Relaxed structures from a DFT study of interstitial H at the I3 (T2) stacking fault on (0001) in Ge (P63/mmc)

They can include metastable forms and reference structures, such as a clean host or a free molecule. Learned potentials proposed many of the starting structures, and made any amorphous part.

A guest at one site (Ge192H, charge +1), relaxed in r2SCAN:
193
Lattice="11.99 -6.9224 0 0 13.8448 0 0 0 26.365" pbc="T T T"
Ge 5.993 -3.461 0.024
Ge 9.99 -3.462 0.024
Ge 3.995 -0.001 0.023
Ge 7.991 0 0.022
Ge 11.988 0 0.025
Ge 1.997 3.46 0.024
Ge 5.993 3.46 0.022
Ge 9.988 3.46 0.027
Ge 3.995 6.922 0.024
Ge 7.992 6.921 0.025
Ge 11.988 6.922 0.025
Ge 1.996 10.383 0.025
Ge 9.987 -3.464 2.489
Ge 3.993 -0.002 2.489
Ge 7.988 -0.002 2.487
Ge 11.986 -0.002 2.489
Ge 1.994 3.459 2.49
Ge 5.99 3.459 2.487
Ge 9.986 3.458 2.491
Ge 3.992 6.92 2.489
Ge 7.989 6.92 2.489
Ge 11.986 6.92 2.49
Ge 1.994 10.382 2.49
Ge 5.991 10.382 2.49
Ge 9.992 -5.768 3.327
Ge 3.997 -2.306 3.328
Ge 7.995 -2.306 3.326
Ge 1.999 1.154 3.328
Ge 5.996 1.155 3.327
Ge 9.991 1.152 3.326
Ge 0 4.616 3.325
Ge 3.998 4.616 3.326
Ge 7.992 4.616 3.326
Ge 1.999 8.077 3.327
Ge 5.996 8.076 3.325
Ge 0 11.538 3.327
Ge 7.993 -2.308 5.791
Ge 11.986 -2.306 5.79
Ge 9.987 1.149 5.79
Ge 1.997 1.153 5.793
Ge 5.993 1.153 5.793
Ge 3.996 4.615 5.791
Ge 7.986 4.614 5.79
Ge 11.985 4.613 5.792
Ge 1.996 8.075 5.792
Ge 5.993 8.073 5.79
Ge 9.989 8.075 5.792
Ge 3.995 11.537 5.793
Ge 9.985 -3.465 6.63
Ge 3.991 -0.003 6.63
Ge 7.984 -0.005 6.634
Ge 11.982 -0.003 6.63
Ge 1.991 3.462 6.622
Ge 5.986 3.457 6.634
Ge 9.978 3.454 6.62
Ge 3.99 6.919 6.63
Ge 7.987 6.918 6.63
Ge 11.982 6.919 6.628
Ge 1.991 10.379 6.628
Ge 5.991 10.377 6.622
Ge 9.984 -3.465 9.1
Ge 3.988 -0.004 9.099
Ge 7.982 -0.006 9.104
Ge 11.979 -0.003 9.099
Ge 1.99 3.466 9.087
Ge 5.984 3.455 9.104
Ge 9.973 3.451 9.084
Ge 3.989 6.918 9.1
Ge 7.985 6.915 9.099
Ge 11.98 6.918 9.096
Ge 1.989 10.378 9.096
Ge 5.995 10.375 9.087
Ge 7.988 -2.312 9.934
Ge 11.985 -2.308 9.929
Ge 5.986 1.149 9.941
Ge 1.991 1.164 9.913
Ge 9.984 1.151 9.931
Ge 3.99 4.613 9.934
Ge 7.986 4.61 9.931
Ge 11.97 4.604 9.909
Ge 1.993 8.073 9.928
Ge 5.991 8.073 9.929
Ge 9.986 8.073 9.928
Ge 4.001 11.527 9.913
Ge 7.963 -2.315 12.384
Ge 11.975 -2.312 12.379
Ge 1.983 1.142 12.354
Ge 5.982 1.147 12.394
Ge 9.978 1.138 12.382
Ge 3.974 4.593 12.384
Ge 7.973 4.612 12.382
Ge 11.921 4.576 12.352
Ge 1.986 8.073 12.377
Ge 5.983 8.066 12.379
Ge 9.982 8.067 12.377
Ge 3.978 11.531 12.354
Ge 1.936 12.655 13.095
Ge 11.985 -4.62 13.202
Ge 5.966 -1.157 13.23
Ge 9.975 -1.166 13.207
Ge 3.979 2.285 13.23
Ge 7.987 2.304 13.208
Ge 11.976 2.287 13.22
Ge 1.989 5.767 13.206
Ge 5.975 5.761 13.207
Ge 9.967 5.767 13.219
Ge 3.99 9.229 13.202
Ge 7.987 9.223 13.206
H 3.771 -0.129 14.751
Ge 2.476 -0.877 15.44
Ge 8.003 -4.602 15.678
Ge 11.963 -4.604 15.676
Ge 6.037 -1.177 15.7
Ge 10.027 -1.13 15.678
Ge 7.991 2.307 15.681
Ge 3.997 2.357 15.7
Ge 10.058 5.739 15.691
Ge 2.014 5.771 15.678
Ge 6.032 5.788 15.678
Ge 3.992 9.202 15.676
Ge 0.007 9.303 15.691
Ge 0.182 11.643 16.438
Ge 8.041 -2.298 16.512
Ge 5.978 1.144 16.503
Ge 1.979 1.237 16.539
Ge 10 1.177 16.503
Ge 0.012 4.62 16.505
Ge 8.017 4.611 16.503
Ge 4.028 4.652 16.512
Ge 1.971 8.075 16.497
Ge 6.005 8.085 16.505
Ge 9.977 8.053 16.497
Ge 4.059 11.48 16.539
Ge 10.002 -5.769 18.95
Ge 2.003 8.086 18.95
Ge 0.006 11.541 18.892
Ge 8.009 -2.305 18.958
Ge 1.988 1.157 18.975
Ge 6.003 1.159 18.95
Ge 9.999 1.163 18.951
Ge 0.006 4.619 18.955
Ge 4.006 4.629 18.958
Ge 8.004 4.617 18.951
Ge 6.001 8.08 18.955
Ge 3.994 11.528 18.975
Ge 6.002 -3.46 19.786
Ge 9.999 -3.465 19.787
Ge 3.998 0.001 19.777
Ge 7.998 0.002 19.782
Ge 2.003 3.468 19.786
Ge 5.999 3.465 19.782
Ge 10.003 3.468 19.775
Ge 0.003 6.926 19.78
Ge 3.996 6.931 19.787
Ge 7.998 6.924 19.78
Ge 11.984 6.902 19.788
Ge 1.977 10.39 19.788
Ge 3.996 0 22.248
Ge 9.992 3.462 22.246
Ge 6 -3.46 22.254
Ge 9.996 -3.463 22.255
Ge 7.995 0.002 22.251
Ge 2.001 3.466 22.254
Ge 5.997 3.462 22.251
Ge 0 6.923 22.251
Ge 3.997 6.928 22.255
Ge 7.993 6.923 22.251
Ge 1.995 10.385 22.254
Ge -0.001 13.842 22.254
Ge 9.996 -5.768 23.088
Ge 4 -2.306 23.085
Ge 8.001 -2.304 23.087
Ge 2.001 1.157 23.085
Ge 5.998 1.156 23.083
Ge 9.996 1.158 23.086
Ge 0.006 4.619 23.089
Ge 4.003 4.621 23.087
Ge 7.999 4.618 23.086
Ge 2 8.08 23.088
Ge 6.001 8.08 23.089
Ge 0.001 11.538 23.092
Ge 5.998 1.156 25.55
Ge 9.995 -5.767 25.554
Ge 3.999 -2.305 25.551
Ge 7.997 -2.305 25.553
Ge 2.001 1.156 25.551
Ge 9.996 1.156 25.552
Ge 0.003 4.618 25.555
Ge 4 4.618 25.552
Ge 7.997 4.618 25.552
Ge 2.001 8.078 25.554
Ge 5.999 8.078 25.555
Ge 0.001 11.538 25.556

A guest at one site (Ge192H, charge +1), relaxed in r2SCAN:
193
Lattice="11.99 -6.9224 0 0 13.8448 0 0 0 26.365" pbc="T T T"
Ge 5.999 -3.457 0.024
Ge 9.992 -3.465 0.031
Ge 3.991 -0.005 0.004
Ge 8.007 0.001 0.022
Ge 1.992 3.459 0.004
Ge 5.997 3.462 0.028
Ge 9.997 3.466 0.027
Ge 0.006 6.923 0.024
Ge 4.004 6.933 0.022
Ge 8.001 6.924 0.027
Ge 1.996 10.385 0.031
Ge 11.977 6.914 0.092
Ge 9.981 -3.484 2.501
Ge 6.011 -3.448 2.493
Ge 4.069 -0.055 2.457
Ge 8.051 0.011 2.486
Ge 5.983 3.454 2.494
Ge 10.006 3.486 2.493
Ge 1.988 3.55 2.457
Ge 0.02 6.929 2.493
Ge 8.022 6.922 2.493
Ge 4.035 6.966 2.486
Ge 1.974 10.385 2.501
Ge 0.187 0.108 2.56
Ge 10.063 -5.799 3.311
Ge 8.01 -2.291 3.325
Ge 11.969 -2.296 3.325
Ge 6.048 1.132 3.301
Ge 10.036 1.179 3.322
Ge 7.997 4.617 3.32
Ge 4.005 4.671 3.301
Ge 2.021 8.082 3.325
Ge 6.039 8.101 3.322
Ge 3.997 11.513 3.325
Ge 0.01 11.614 3.311
Ge 2.493 1.439 3.557
H 3.782 2.183 4.253
Ge 3.995 -2.305 5.795
Ge 7.993 -2.311 5.792
Ge 9.981 1.142 5.787
Ge 5.972 1.153 5.767
Ge 0.002 4.611 5.795
Ge 3.985 4.594 5.767
Ge 7.993 4.614 5.787
Ge 11.981 4.596 5.777
Ge 1.995 8.077 5.792
Ge 5.98 8.071 5.787
Ge 9.971 8.077 5.777
Ge 1.938 1.119 5.893
Ge 9.988 -3.468 6.625
Ge 3.981 -0.003 6.646
Ge 7.969 -0.005 6.617
Ge 11.98 -0.003 6.622
Ge 1.988 3.449 6.646
Ge 9.983 3.446 6.618
Ge 5.987 3.456 6.606
Ge 3.981 6.903 6.617
Ge 7.976 6.922 6.618
Ge 11.924 6.884 6.648
Ge 1.991 10.383 6.625
Ge 5.988 10.375 6.622
Ge 9.988 -3.465 9.095
Ge 4.002 -0.01 9.108
Ge 7.99 -0.005 9.087
Ge 11.985 -0.002 9.092
Ge 1.992 3.47 9.108
Ge 5.987 3.456 9.08
Ge 9.986 3.457 9.089
Ge 3.991 6.921 9.087
Ge 7.987 6.919 9.089
Ge 11.974 6.913 9.111
Ge 1.993 10.382 9.095
Ge 5.991 10.38 9.092
Ge 7.992 -2.308 9.923
Ge 11.985 -2.305 9.932
Ge 1.998 1.153 9.92
Ge 6 1.154 9.926
Ge 9.99 1.153 9.921
Ge 4 4.618 9.926
Ge 7.989 4.612 9.916
Ge 11.987 4.608 9.932
Ge 1.997 8.075 9.923
Ge 5.994 8.075 9.921
Ge 9.985 8.076 9.932
Ge 3.996 11.531 9.932
Ge 7.987 -2.312 12.371
Ge 11.981 -2.31 12.377
Ge 1.99 1.149 12.368
Ge 9.985 1.149 12.37
Ge 5.991 1.153 12.373
Ge 3.994 4.611 12.373
Ge 7.986 4.61 12.366
Ge 11.983 4.606 12.377
Ge 1.992 8.072 12.371
Ge 5.988 8.072 12.37
Ge 9.981 8.074 12.377
Ge 3.991 11.53 12.377
Ge 11.987 -4.617 13.204
Ge 5.993 -1.154 13.203
Ge 9.987 -1.154 13.206
Ge 3.993 2.305 13.203
Ge 7.993 2.308 13.205
Ge 11.987 2.302 13.207
Ge 1.998 5.767 13.203
Ge 5.995 5.767 13.205
Ge 9.988 5.766 13.203
Ge 3.994 9.226 13.206
Ge 7.988 9.229 13.207
Ge 1.996 12.689 13.204
Ge 7.991 -4.615 15.677
Ge 1.997 -1.155 15.675
Ge 5.995 -1.153 15.674
Ge 9.99 -1.154 15.677
Ge -0.001 2.306 15.675
Ge 3.996 2.306 15.674
Ge 7.993 2.308 15.676
Ge 1.999 5.768 15.674
Ge 5.996 5.768 15.676
Ge 9.99 5.767 15.674
Ge -0.001 9.227 15.677
Ge 3.996 9.228 15.677
Ge 7.988 -2.31 16.508
Ge 11.986 -2.31 16.506
Ge 1.994 1.151 16.508
Ge 5.991 1.151 16.507
Ge 9.986 1.151 16.509
Ge 3.993 4.612 16.507
Ge 7.989 4.612 16.509
Ge 11.985 4.611 16.506
Ge 1.994 8.072 16.508
Ge 5.99 8.072 16.509
Ge 9.986 8.073 16.506
Ge 3.993 11.535 16.506
Ge 9.996 -5.768 18.953
Ge 4.001 -2.305 18.953
Ge 7.997 -2.305 18.954
Ge 2.002 1.156 18.955
Ge 5.999 1.156 18.955
Ge 9.995 1.156 18.956
Ge 0.005 4.617 18.953
Ge 4.001 4.617 18.955
Ge 7.997 4.617 18.956
Ge 2.003 8.077 18.954
Ge 5.999 8.077 18.956
Ge 0.003 11.54 18.953
Ge 5.995 -3.462 19.785
Ge 9.992 -3.462 19.783
Ge 0 0 19.786
Ge 3.997 0 19.788
Ge 7.994 0 19.787
Ge 1.999 3.461 19.788
Ge 5.995 3.461 19.787
Ge 9.992 3.462 19.788
Ge 0 6.922 19.785
Ge 3.997 6.922 19.787
Ge 7.994 6.922 19.788
Ge 1.998 10.384 19.783
Ge 9.991 -3.463 22.249
Ge 1.997 10.383 22.249
Ge 5.997 -3.461 22.252
Ge 0.002 0.001 22.254
Ge 3.997 -0.001 22.257
Ge 7.996 0.001 22.256
Ge 1.999 3.461 22.257
Ge 5.996 3.461 22.256
Ge 9.994 3.465 22.256
Ge 0.002 6.924 22.252
Ge 3.999 6.924 22.256
Ge 7.998 6.922 22.256
Ge 10 -5.764 23.094
Ge 4 -2.31 23.084
Ge 7.999 -2.306 23.088
Ge 2.003 1.156 23.095
Ge 6.002 1.156 23.092
Ge 10 1.159 23.088
Ge 0 4.619 23.084
Ge 4.002 4.619 23.092
Ge 7.999 4.618 23.092
Ge 2.003 8.08 23.088
Ge 6.004 8.08 23.088
Ge 0.008 11.541 23.094
Ge 4 -2.311 25.55
Ge -0.001 4.619 25.55
Ge 10.009 -5.77 25.561
Ge 8.003 -2.305 25.555
Ge 1.976 1.14 25.561
Ge 6.004 1.155 25.558
Ge 10.003 1.161 25.553
Ge 4.003 4.621 25.558
Ge 8 4.618 25.558
Ge 2.006 8.083 25.555
Ge 6.008 8.082 25.553
Ge 0.008 11.552 25.561

A guest at one site (Ge192H, charge +1), relaxed in r2SCAN:
193
Lattice="11.99 -6.9224 0 0 13.8448 0 0 0 26.365" pbc="T T T"
Ge 5.995 -3.459 0.021
Ge 9.993 -3.459 0.021
Ge 0.001 0.002 0.022
Ge 3.997 0.002 0.023
Ge 7.994 0.002 0.021
Ge 1.999 3.463 0.022
Ge 5.995 3.463 0.021
Ge 9.993 3.464 0.023
Ge 0.001 6.925 0.021
Ge 3.997 6.924 0.023
Ge 7.994 6.924 0.021
Ge 1.999 10.386 0.021
Ge 5.999 -3.462 2.489
Ge 9.995 -3.461 2.49
Ge 0.003 0.001 2.492
Ge 4.001 0 2.492
Ge 7.998 0.001 2.489
Ge 2.002 3.462 2.492
Ge 5.998 3.463 2.489
Ge 9.995 3.462 2.492
Ge 0.004 6.923 2.49
Ge 4 6.923 2.492
Ge 7.997 6.923 2.49
Ge 2.001 10.384 2.489
Ge 9.994 -5.769 3.318
Ge 4 -2.31 3.314
Ge 7.996 -2.307 3.316
Ge 2.001 1.154 3.319
Ge 6 1.155 3.314
Ge 9.995 1.154 3.318
Ge 0.002 4.615 3.318
Ge 3.999 4.614 3.319
Ge 7.996 4.615 3.318
Ge 2.001 8.076 3.318
Ge 5.998 8.075 3.318
Ge 0.003 11.538 3.319
Ge 9.995 -5.77 5.788
Ge 7.997 -2.309 5.785
Ge 2.005 1.152 5.79
Ge 6.009 1.155 5.781
Ge 9.998 1.153 5.787
Ge 0.004 4.615 5.788
Ge 4.002 4.614 5.789
Ge 7.998 4.614 5.787
Ge 2.003 8.075 5.787
Ge 6 8.074 5.786
Ge 0.005 11.535 5.789
Ge 4.003 11.527 5.781
Ge 6.003 -3.465 6.615
Ge 9.996 -3.462 6.613
Ge 0.004 -0.001 6.616
Ge 4.014 -0.007 6.592
Ge 8.003 -0.002 6.615
Ge 2.003 3.462 6.616
Ge 6.002 3.461 6.616
Ge 9.997 3.46 6.616
Ge 0.006 6.923 6.616
Ge 4.002 6.922 6.616
Ge 7.999 6.921 6.616
Ge 2.004 10.382 6.616
Ge 9.987 -3.457 9.085
Ge 4.04 -0.023 9.058
Ge 8.007 -0.002 9.086
Ge 2.012 3.475 9.09
Ge 6.007 3.46 9.088
Ge 9.995 3.456 9.087
Ge 0.01 6.923 9.087
Ge 4.004 6.924 9.087
Ge 7.999 6.916 9.087
Ge 11.986 6.906 9.09
Ge 2.006 10.376 9.088
Ge 6.005 10.375 9.086
Ge 2.027 1.138 9.831
Ge 9.994 -5.763 9.906
Ge 7.992 -2.306 9.92
Ge 11.986 -2.311 9.906
Ge 6.013 1.153 9.913
Ge 10 1.151 9.918
Ge 4.011 4.618 9.914
Ge 8.002 4.612 9.921
Ge 2.006 8.071 9.921
Ge 6.002 8.071 9.918
Ge 0.005 11.524 9.914
Ge 4.006 11.523 9.913
Ge 2.355 0.95 12.235
Ge 7.993 -2.305 12.37
Ge 11.97 -2.216 12.355
Ge 6.052 1.145 12.364
Ge 9.998 1.179 12.367
Ge 3.998 4.629 12.36
Ge 7.995 4.619 12.371
Ge 11.981 4.61 12.361
Ge 9.906 8.05 12.354
Ge 1.998 8.076 12.371
Ge 5.979 8.062 12.367
Ge 4.034 11.496 12.364
H 1.005 1.731 12.8
Ge 6.001 -1.156 13.211
Ge 9.962 -1.114 13.215
Ge 4.092 2.336 13.221
Ge 8.016 2.322 13.213
Ge 2.006 5.774 13.223
Ge 5.998 5.766 13.211
Ge 9.992 5.761 13.223
Ge 0.006 9.231 13.211
Ge 3.997 9.205 13.213
Ge 7.946 9.237 13.215
Ge 2.022 12.597 13.221
Ge 11.647 -4.415 13.344
Ge 5.994 -1.151 15.686
Ge 9.98 -1.138 15.692
Ge 4.001 2.312 15.692
Ge 7.989 2.316 15.687
Ge 11.984 2.309 15.685
Ge 1.996 5.773 15.696
Ge 5.992 5.775 15.685
Ge 9.988 5.771 15.696
Ge 3.989 9.232 15.687
Ge 7.975 9.234 15.691
Ge 1.998 12.687 15.693
Ge 11.95 -4.59 15.776
Ge 4 -2.305 16.517
Ge 7.989 -2.303 16.518
Ge 11.979 -2.269 16.544
Ge 1.996 1.157 16.492
Ge 5.997 1.153 16.517
Ge 9.985 1.166 16.52
Ge 3.997 4.622 16.515
Ge 7.987 4.621 16.517
Ge 11.986 4.614 16.515
Ge 1.992 8.083 16.517
Ge 5.983 8.079 16.519
Ge 9.956 8.07 16.544
Ge 3.992 -2.304 18.967
Ge 7.987 -2.303 18.968
Ge 11.982 -2.291 18.988
Ge 1.986 1.162 18.954
Ge 5.991 1.157 18.966
Ge 9.985 1.161 18.969
Ge 3.993 4.618 18.966
Ge 7.987 4.619 18.968
Ge 11.986 4.618 18.966
Ge 1.992 8.08 18.968
Ge 5.986 8.08 18.969
Ge 9.974 8.077 18.988
Ge 11.984 -6.919 19.788
Ge 5.991 -3.457 19.792
Ge 9.984 -3.455 19.797
Ge 3.989 0.006 19.782
Ge 7.989 0.004 19.792
Ge 11.984 0.015 19.802
Ge 1.994 3.468 19.788
Ge 5.991 3.464 19.791
Ge 9.987 3.468 19.792
Ge 3.99 6.926 19.792
Ge 7.979 6.923 19.802
Ge 1.995 10.388 19.791
Ge 5.993 -3.457 22.264
Ge 9.988 -3.457 22.267
Ge -0.001 0.004 22.261
Ge 3.992 0.006 22.257
Ge 7.991 0.004 22.264
Ge 11.987 0.008 22.27
Ge 1.996 3.464 22.261
Ge 5.993 3.465 22.263
Ge 9.99 3.467 22.263
Ge 3.993 6.925 22.263
Ge 7.987 6.925 22.27
Ge 1.997 10.388 22.263
Ge 9.989 -5.766 23.09
Ge 3.994 -2.302 23.088
Ge 7.99 -2.304 23.092
Ge 11.988 -2.304 23.09
Ge 1.995 1.157 23.09
Ge 5.99 1.156 23.088
Ge 9.987 1.159 23.093
Ge 3.994 4.617 23.09
Ge 7.99 4.617 23.093
Ge 11.988 4.619 23.09
Ge 1.997 8.08 23.093
Ge 5.989 8.08 23.093
Ge 9.992 -5.768 25.559
Ge 3.996 -2.305 25.558
Ge 7.993 -2.306 25.56
Ge 1.998 1.155 25.56
Ge 5.993 1.155 25.558
Ge 9.991 1.157 25.561
Ge 0 4.617 25.56
Ge 3.996 4.617 25.559
Ge 7.993 4.616 25.561
Ge 1.999 8.078 25.561
Ge 5.993 8.078 25.561
Ge -0.001 11.54 25.559

A guest at one site (Ge192H, charge +1), relaxed in r2SCAN:
193
Lattice="11.99 -6.9224 0 0 13.8448 0 0 0 26.365" pbc="T T T"
Ge 5.996 -3.459 0.025
Ge 9.993 -3.46 0.025
Ge 0 0.001 0.025
Ge 3.998 0.001 0.025
Ge 7.995 0.001 0.025
Ge 1.999 3.463 0.025
Ge 5.997 3.463 0.025
Ge 9.992 3.463 0.025
Ge 0.001 6.924 0.025
Ge 3.998 6.925 0.025
Ge 7.994 6.924 0.025
Ge 2 10.386 0.025
Ge 5.996 -3.459 2.492
Ge 9.993 -3.46 2.492
Ge 0 0.001 2.493
Ge 3.998 0.001 2.493
Ge 7.995 0.001 2.493
Ge 1.999 3.463 2.493
Ge 5.997 3.463 2.493
Ge 9.992 3.463 2.492
Ge 0.001 6.924 2.492
Ge 3.998 6.925 2.493
Ge 7.994 6.924 2.492
Ge 2 10.386 2.492
Ge 9.99 -5.767 3.318
Ge 3.997 -2.307 3.32
Ge 7.994 -2.308 3.318
Ge 1.998 1.155 3.318
Ge 5.996 1.155 3.318
Ge 9.993 1.155 3.318
Ge -0.001 4.617 3.32
Ge 3.997 4.617 3.318
Ge 7.994 4.617 3.32
Ge 1.997 8.078 3.318
Ge 5.996 8.078 3.318
Ge 0 11.537 3.318
Ge 9.988 -5.766 5.785
Ge 7.994 -2.31 5.785
Ge 11.988 -2.305 5.788
Ge 1.996 1.154 5.786
Ge 5.997 1.154 5.786
Ge 9.996 1.156 5.785
Ge 3.997 4.619 5.786
Ge 7.996 4.617 5.788
Ge 1.995 8.08 5.785
Ge 5.998 8.08 5.785
Ge -0.001 11.534 5.785
Ge 3.997 11.536 5.788
Ge 5.997 -3.459 6.618
Ge 9.993 -3.461 6.618
Ge 3.998 0 6.609
Ge 8.001 -0.002 6.603
Ge 1.998 3.464 6.609
Ge 5.997 3.464 6.609
Ge 9.993 3.462 6.618
Ge 0.002 6.925 6.618
Ge 3.998 6.931 6.603
Ge 7.993 6.925 6.618
Ge 11.985 6.92 6.603
Ge 1.998 10.386 6.618
Ge 5.998 -3.461 9.09
Ge 9.99 -3.462 9.09
Ge 3.997 -0.007 9.08
Ge 8.013 -0.01 9.069
Ge 1.992 3.466 9.08
Ge 6.002 3.467 9.079
Ge 9.994 3.46 9.09
Ge 0.001 6.926 9.09
Ge 3.997 6.946 9.069
Ge 7.993 6.926 9.09
Ge 11.97 6.912 9.069
Ge 1.996 10.384 9.09
Ge 9.989 -5.767 9.918
Ge 7.993 -2.308 9.918
Ge 11.986 -2.304 9.912
Ge 1.98 1.144 9.868
Ge 6.012 1.145 9.869
Ge 9.993 1.155 9.919
Ge 3.996 4.636 9.869
Ge 7.997 4.618 9.912
Ge 1.997 8.078 9.918
Ge 5.996 8.078 9.919
Ge -0.001 11.536 9.918
Ge 3.996 11.534 9.912
Ge 1.93 1.115 12.316
Ge 6.066 1.115 12.317
Ge 3.998 4.698 12.317
Ge 7.998 -2.308 12.37
Ge 11.984 -2.302 12.362
Ge 9.997 1.154 12.371
Ge 8.001 4.621 12.362
Ge 11.987 4.614 12.37
Ge 1.999 8.083 12.37
Ge 5.996 8.083 12.371
Ge 9.989 8.076 12.37
Ge 3.998 11.531 12.362
Ge 3.997 2.309 12.778
Ge 7.994 -4.614 13.204
Ge 11.978 -4.602 13.203
Ge 5.991 -1.169 13.203
Ge 9.99 -1.151 13.204
Ge 8.006 2.32 13.203
Ge 1.982 5.775 13.203
Ge 6.012 5.775 13.203
Ge 9.994 5.771 13.204
Ge 0 9.231 13.204
Ge 3.997 9.228 13.204
Ge 2.003 12.676 13.203
H 3.993 2.307 14.441
Ge 7.994 -4.614 15.679
Ge 11.978 -4.602 15.68
Ge 5.991 -1.169 15.68
Ge 9.99 -1.151 15.678
Ge 8.006 2.32 15.68
Ge 1.982 5.775 15.68
Ge 6.012 5.775 15.68
Ge 9.994 5.771 15.678
Ge 0 9.231 15.679
Ge 3.997 9.228 15.678
Ge 2.003 12.676 15.68
Ge 3.997 2.309 16.104
Ge 7.998 -2.308 16.512
Ge 11.984 -2.302 16.521
Ge 9.997 1.154 16.512
Ge 8.001 4.621 16.521
Ge 11.987 4.614 16.512
Ge 1.999 8.083 16.512
Ge 5.996 8.083 16.512
Ge 9.989 8.076 16.512
Ge 3.998 11.531 16.521
Ge 1.93 1.115 16.567
Ge 6.066 1.115 16.566
Ge 3.998 4.698 16.565
Ge 9.989 -5.767 18.964
Ge 7.993 -2.308 18.964
Ge 11.986 -2.304 18.97
Ge 1.98 1.144 19.015
Ge 6.012 1.145 19.014
Ge 9.993 1.155 18.964
Ge 3.996 4.636 19.014
Ge 7.997 4.618 18.971
Ge 1.997 8.078 18.964
Ge 5.996 8.078 18.964
Ge -0.001 11.536 18.964
Ge 3.996 11.534 18.97
Ge 5.998 -3.461 19.793
Ge 9.99 -3.462 19.793
Ge 3.997 -0.007 19.803
Ge 8.013 -0.01 19.813
Ge 1.992 3.466 19.803
Ge 6.002 3.467 19.803
Ge 9.994 3.46 19.793
Ge 0.001 6.926 19.793
Ge 3.997 6.946 19.814
Ge 7.993 6.926 19.793
Ge 11.97 6.912 19.814
Ge 1.996 10.384 19.793
Ge 5.997 -3.459 22.265
Ge 9.993 -3.461 22.265
Ge 3.998 0 22.273
Ge 8.001 -0.002 22.279
Ge 1.998 3.464 22.273
Ge 5.997 3.464 22.273
Ge 9.993 3.462 22.265
Ge 0.002 6.925 22.265
Ge 3.998 6.931 22.28
Ge 7.993 6.925 22.265
Ge 11.985 6.92 22.28
Ge 1.999 10.386 22.265
Ge 9.988 -5.766 23.098
Ge 7.994 -2.31 23.098
Ge 11.988 -2.305 23.094
Ge 1.996 1.154 23.096
Ge 5.997 1.154 23.096
Ge 9.996 1.156 23.098
Ge 3.997 4.619 23.096
Ge 7.996 4.617 23.094
Ge 1.995 8.08 23.098
Ge 5.998 8.08 23.098
Ge -0.001 11.534 23.098
Ge 3.997 11.536 23.094
Ge 9.99 -5.767 25.565
Ge 3.997 -2.307 25.563
Ge 7.994 -2.308 25.565
Ge 1.998 1.155 25.565
Ge 5.996 1.155 25.565
Ge 9.993 1.155 25.565
Ge -0.001 4.617 25.563
Ge 3.997 4.617 25.565
Ge 7.994 4.617 25.563
Ge 1.997 8.078 25.565
Ge 5.996 8.078 25.565
Ge 0 11.537 25.565
